Relaxed surfaces of Sb2Sn2Na2BrRb2Cl (R3m)

Miller indices refer to the conventional cell with roughly a = 4.3 Å, c = 59.3 Å. A slab's termination, or an adsorbate's site, needn't be the most stable one. Unless it was free, the lattice is the bulk crystal's, which may come from another functional.

A (0001) slab (2 Br, 2 Cl, 4 Na, 4 Rb, 4 Sb and 4 Sn atoms), relaxed in r2SCAN+rVV10 with the first 10 atoms held:
20
Lattice="4.3757 0 0 0 7.5789 0 0 0 35.7577" pbc="T T F"
Cl 0 0 13.736
Cl 2.188 3.789 13.736
Rb 0 2.526 15.783
Rb 2.188 6.316 15.783
Sb 2.188 1.263 18.413
Sb 0 5.053 18.413
Sn 0 0 19.844
Sn 2.188 3.789 19.844
Na 2.188 1.263 22.026
Na 0 5.053 22.026
Na 0 0.07 8.466
Br 2.188 6.304 9.44
Br 0 2.529 9.551
Rb 2.188 1.293 11.739
Rb 0 5.019 11.704
Sb 0 2.502 24.085
Sb 2.188 6.342 24.185
Sn 2.188 3.797 25.516
Sn 0 7.565 25.655
Na 0 2.558 27.42

A (11-20) slab (5 Br, 5 Cl, 10 Na, 10 Rb, 10 Sb and 10 Sn atoms), relaxed in r2SCAN+rVV10 with the first 10 atoms held:
50
Lattice="7.5789 0 0 2.5263 19.8577 0 0 0 24.6513" pbc="T T F"
Sn 2.526 1.414 12.326
Na 7.579 3.596 12.326
Sb 5.053 5.685 12.326
Sn 2.526 7.134 12.326
Na 5.053 9.377 12.326
Br 7.579 10.941 12.326
Rb 2.526 13.18 12.326
Cl 5.053 15.163 12.326
Rb 7.579 17.21 12.326
Sb 2.526 19.84 12.326
Sn 2.686 0.674 7.53
Rb 7.534 17.433 7.602
Sb 7.519 0.368 7.692
Rb 2.673 13.289 7.713
Na 7.354 3.489 7.843
Cl 5.131 15.29 7.829
Sb 5.225 5.812 7.904
Br 7.717 11.034 7.902
Na 5.515 9.308 8.197
Sn 3.096 7.195 8.974
Cl 8.907 15.283 9.91
Rb 3.806 17.339 9.938
Na 3.993 3.558 9.979
Rb 6.383 13.336 9.997
Sb 3.819 0.118 10.099
Sn 6.419 1.389 10.119
Na 1.284 9.624 10.118
Br 3.887 11.088 10.051
Sb 1.235 5.42 10.175
Sn 6.455 7.099 10.229
Sn 6.455 7.099 14.422
Sn 6.419 1.389 14.532
Sb 1.235 5.42 14.476
Na 1.284 9.624 14.533
Sb 3.819 0.118 14.553
Br 3.887 11.088 14.6
Na 3.993 3.558 14.672
Rb 6.383 13.336 14.654
Cl 8.907 15.283 14.741
Rb 3.806 17.339 14.713
Sn 3.096 7.195 15.677
Na 5.515 9.308 16.455
Sb 5.225 5.812 16.747
Br 7.717 11.034 16.75
Na 7.354 3.489 16.809
Cl 5.131 15.29 16.822
Rb 2.673 13.289 16.938
Sb 7.519 0.368 16.959
Rb 7.534 17.433 17.05
Sn 2.686 0.674 17.121

A (0001) slab (1 Br, 1 Cl, 2 Na, 2 Rb, 2 Sb and 2 Sn atoms), relaxed in r2SCAN+rVV10 with the first 4 atoms held:
10
Lattice="4.3757 0 0 -2.1878 3.7894 0 0 0 33.5752" pbc="T T F"
Na 2.188 1.263 13.731
Br 0 0 15.295
Rb 0 2.526 17.534
Cl 2.188 1.263 19.517
Na 0 0 8.064
Sb 2.188 1.263 9.954
Sn 0 2.526 11.407
Rb 0 0 21.601
Sb 0 2.526 24.188
Sn 2.188 1.263 25.573

A (10-14) slab (3 Br, 3 Cl, 6 Na, 6 Rb, 6 Sb and 6 Sn atoms), relaxed in r2SCAN+rVV10 with the first 12 atoms held:
30
Lattice="4.3757 0 0 0 20.4904 0 0 0 28.3278" pbc="T T F"
Sb 0 18.605 12.162
Na 0 7.842 12.293
Sn 2.188 20.303 13.033
Br 2.188 9.669 13.132
Sb 0 4.264 13.204
Rb 0 12.15 13.804
Cl 2.188 14.383 14.539
Na 2.188 2.551 14.943
Sn 0 6.291 15.295
Rb 0 16.678 15.259
Sb 2.188 19.539 15.834
Na 2.188 8.776 15.966
Sn 0 4.616 8.748
Na 2.188 7.17 8.996
Br 0 8.934 9.433
Sb 2.188 2.965 9.558
Rb 2.188 11.361 10.069
Cl 0 13.491 10.84
Na 0 1.356 11.321
Sn 2.188 5.197 11.52
Rb 2.188 15.785 11.481
Br 0 10.581 16.781
Sn 0 0.657 16.877
Sb 2.188 5.481 16.906
Rb 2.188 13.054 17.576
Na 0 3.678 18.096
Cl 0 15.298 18.253
Rb 2.188 17.48 19.014
Sn 2.188 1.601 19.572
Sb 0 20.262 19.737

A (10-17) slab (3 Br, 3 Cl, 6 Na, 6 Rb, 6 Sb and 6 Sn atoms), relaxed in r2SCAN+rVV10 with the first 13 atoms held:
30
Lattice="4.3757 0 0 -2.1878 21.7373 0 0 0 26.5704" pbc="T T F"
Sn 2.188 0.865 11.412
Na 0 3.428 11.653
Na 2.188 18.857 11.697
Br 2.188 5.371 12.171
Rb 0 7.93 12.414
Cl 2.188 10.255 12.761
Rb 0 12.639 13.083
Sb 0 0.055 13.155
Sb 2.188 15.556 13.167
Sn 0 17.377 13.739
Sn 0 2.406 14.874
Na 2.188 4.97 15.115
Na 0 20.398 15.159
Na 2.188 2.283 8.507
Br 0 4.083 8.644
Sn 2.188 21.519 8.626
Rb 2.188 6.554 8.869
Cl 0 8.78 9.276
Rb 2.188 11.114 9.482
Sb 0 14.012 9.466
Sb 0 20.101 9.764
Sn 2.188 15.559 10.253
Br 0 6.971 15.634
Rb 2.188 9.604 15.99
Cl 0 12.01 16.294
Sb 2.188 1.798 16.604
Rb 2.188 14.364 16.692
Sb 0 17.357 16.655
Sn 2.188 18.887 17.597
Na 0 0.242 18.014

A (1 0 -1 10) slab (4 Br, 4 Cl, 8 Na, 8 Rb, 8 Sb and 8 Sn atoms), relaxed in r2SCAN+rVV10 with the first 18 atoms held:
40
Lattice="4.3757 0 0 0 23.5347 0 0 0 27.7605" pbc="T T F"
Sn 0 3.904 11.445
Na 0 13.336 11.434
Rb 0 17.901 11.524
Cl 2.188 20.252 11.526
Rb 0 22.656 11.493
Sn 2.188 10.765 11.572
Br 2.188 15.333 11.661
Na 0 7.102 12.405
Sb 0 10.22 13.416
Sb 0 4.053 14.345
Sn 2.188 5.938 14.642
Na 2.188 15.37 14.631
Rb 2.188 1.156 14.691
Rb 2.188 19.934 14.722
Cl 0 22.285 14.723
Sn 0 12.799 14.77
Br 0 17.367 14.858
Na 2.188 9.136 15.603
Sb 0 23.386 7.857
Rb 2.188 15.531 8.217
Rb 2.188 20.376 8.153
Cl 0 17.905 8.298
Sn 2.188 1.548 8.358
Sn 0 7.869 8.391
Na 2.188 10.916 8.374
Br 0 12.901 8.421
Na 2.188 5.003 9.125
Sb 2.188 8.184 10.247
Sb 2.188 2.039 11.242
Sb 2.188 12.16 16.538
Sb 2.188 6.549 17.537
Sn 2.188 14.736 17.921
Na 0 17.608 17.909
Cl 2.188 1.139 17.951
Rb 0 3.545 17.995
Br 2.188 19.596 18.045
Rb 0 22.253 18.03
Sn 0 8.278 18.176
Na 0 11.77 18.804
Sb 0 14.854 19.695

A (11-23) slab (5 Br, 5 Cl, 10 Na, 10 Rb, 10 Sb and 10 Sn atoms), relaxed in r2SCAN+rVV10 with the first 19 atoms held:
50
Lattice="7.5789 0 0 -1.2631 19.9778 0 0 0 26.4853" pbc="T T F"
Br 3.789 10.636 11.325
Rb 6.316 12.862 11.57
Cl 1.263 14.832 11.787
Rb 3.789 16.867 12.011
Sb 6.316 19.481 12.299
Sn 2.526 0.926 12.456
Na 0 3.095 12.695
Sb 5.053 5.172 12.924
Sn 2.526 6.612 13.082
Na 5.053 8.842 13.328
Br 0 10.396 13.499
Rb 2.526 12.622 13.745
Cl 5.053 14.593 13.962
Rb 0 16.627 14.186
Sb 2.526 19.242 14.474
Sn 6.316 0.686 14.631
Na 3.789 2.856 14.87
Sb 1.263 4.932 15.099
Sn 6.316 6.372 15.257
Sb 7.504 0.649 7.742
Sn 2.677 0.978 7.699
Na -0.212 3.634 8.232
Sb 5.176 5.825 8.559
Na 5.457 9.186 9.137
Br 0.053 10.946 9.127
Rb 2.555 13.223 9.25
Rb -0.368 17.459 9.373
Sn 2.998 7.076 9.686
Cl 5.054 15.075 9.682
Sb 2.529 19.837 10.11
Sn 6.375 1.184 10.299
Na 3.973 3.313 10.304
Sb 1.227 5.15 10.795
Sn 6.437 6.822 11.004
Na 1.199 9.285 11.143
Na 1.304 8.792 15.533
Br 3.862 10.375 15.796
Rb 6.409 12.537 16.07
Cl 1.337 14.48 16.468
Rb 3.92 16.441 16.455
Sn 3.206 6.354 16.659
Na -0.023 2.515 16.934
Sb 6.231 19.312 16.907
Sn 1.424 19.338 17.069
Sb 5.176 4.549 17.254
Na 5.474 8.512 17.353
Br 0.163 10.035 17.906
Rb 2.67 12.217 18.359
Cl 5.104 14.259 18.496
Rb -0.127 16.343 18.78

A (11-26) slab (5 Br, 5 Cl, 10 Na, 10 Rb, 10 Sb and 10 Sn atoms), relaxed in r2SCAN+rVV10 with the first 18 atoms held:
50
Lattice="7.5789 0 0 2.5263 20.334 0 0 0 26.1318" pbc="T T F"
Cl 8.842 13.395 11.332
Sb 5.053 3.669 11.429
Sn 2.526 5.083 11.74
Rb 3.789 15.394 11.772
Na 5.053 7.274 12.223
Sb 6.316 17.963 12.338
Br 7.579 8.801 12.56
Sn 8.842 19.36 12.646
Rb 2.526 10.988 13.042
Na 3.789 1.158 13.116
Cl 5.053 12.925 13.468
Sb 1.263 3.198 13.565
Sn 6.316 4.613 13.877
Rb 7.579 14.923 13.909
Na 1.263 6.804 14.36
Sb 2.526 17.492 14.475
Br 3.789 8.331 14.696
Sn 5.053 18.89 14.783
Sb 6.218 19.843 7.95
Sn 8.963 20.23 8
Na 5.554 7.827 8.327
Br 7.688 9.64 8.335
Rb 2.521 12.074 8.628
Na 3.634 2.485 8.665
Sb 1.412 4.719 9.142
Sn 6.236 4.794 9.106
Rb 7.1 16.472 9.11
Cl 5.015 13.935 9.165
Na 1.342 7.786 10.139
Sb 2.514 18.661 10.158
Br 3.883 9.21 10.259
Sn 5.108 19.918 10.558
Na 7.795 1.837 10.822
Rb 6.318 11.561 10.775
Na 7.493 0.607 15.132
Rb 6.299 10.604 15.3
Sb 5.06 2.732 15.761
Cl 8.875 12.475 15.871
Sn 2.447 4.065 16.098
Rb 3.858 14.475 16.15
Na 5.262 6.341 16.3
Br 7.581 7.995 16.763
Sb 6.219 17.278 16.882
Sn 8.988 17.31 17.065
Na 3.913 0.135 17.301
Rb 2.606 9.934 17.493
Sb 1.305 1.832 17.609
Sn 7.085 3.905 17.592
Cl 4.996 12.056 17.881
Rb 7.396 14.055 18.388
